Relaxed structures: Mo0.75W0.25Te2 on WSTe

In the stack, the two sheets are strained by up to about 3% to share a cell.

The stack (Mo9S13Te37W16), relaxed in r2SCAN+rVV10:
75
Lattice="12.176 0 0 -6.088 10.5447 0 0 0 24.9262" pbc="T T F"
S 7.025 0.27 7.009
S 3.747 1.081 7.01
S 0.469 1.893 7.009
S 9.366 2.704 7.01
S 6.088 3.515 7.011
S 2.809 4.326 7.009
S -0.468 5.138 7.008
S 8.43 5.949 7.009
S 5.151 6.76 7.01
S 1.872 7.571 7.008
S -1.405 8.381 7.009
S -4.683 9.192 7.009
S 4.214 10.004 7.01
W 0 0 8.476
W 8.897 0.81 8.477
W 5.62 1.622 8.477
W 2.342 2.434 8.476
W -0.936 3.243 8.475
W 7.962 4.055 8.477
W 4.683 4.868 8.476
W 1.406 5.678 8.474
W -1.874 6.488 8.475
W 7.025 7.3 8.477
W 3.746 8.112 8.476
W 0.467 8.923 8.476
W -2.81 9.734 8.477
Te 7.022 0.271 10.365
Te 3.747 1.083 10.364
Te 0.471 1.893 10.361
Te 9.367 2.702 10.364
Te 6.089 3.516 10.366
Te 2.812 4.329 10.359
Te -0.467 5.135 10.356
Te 8.43 5.945 10.363
Te 5.151 6.761 10.363
Te 1.87 7.572 10.358
Te -1.407 8.38 10.36
Te -4.683 9.193 10.363
Te 4.213 10.005 10.363
Te 2.339 0.169 14.321
Te 8.428 0.173 14.321
Te -0.708 1.928 14.321
Te 5.386 1.927 14.319
Te 2.337 3.684 14.325
Te 8.424 3.685 14.32
Te -0.704 5.444 14.328
Te 5.383 5.439 14.319
Te -3.75 7.203 14.322
Te 2.341 7.196 14.326
Te -0.701 8.96 14.322
Te 5.386 8.956 14.321
Mo 0.308 0.173 16.128
Mo 6.397 0.168 16.129
W 3.354 1.927 16.128
Mo 9.445 1.928 16.129
Mo 0.308 3.682 16.13
Mo 6.396 3.687 16.129
W -2.735 5.443 16.129
Mo 3.357 5.441 16.13
Mo 0.309 7.203 16.13
Mo 6.396 7.197 16.128
Mo -2.73 8.958 16.129
W 3.355 8.957 16.129
Te 2.338 0.168 17.935
Te 8.426 0.172 17.935
Te -0.705 1.927 17.937
Te 5.385 1.927 17.935
Te 2.338 3.687 17.935
Te 8.426 3.684 17.935
Te -0.703 5.442 17.935
Te 5.383 5.442 17.937
Te -3.75 7.201 17.935
Te 2.338 7.198 17.935
Te -0.705 8.957 17.937
Te 5.385 8.958 17.935
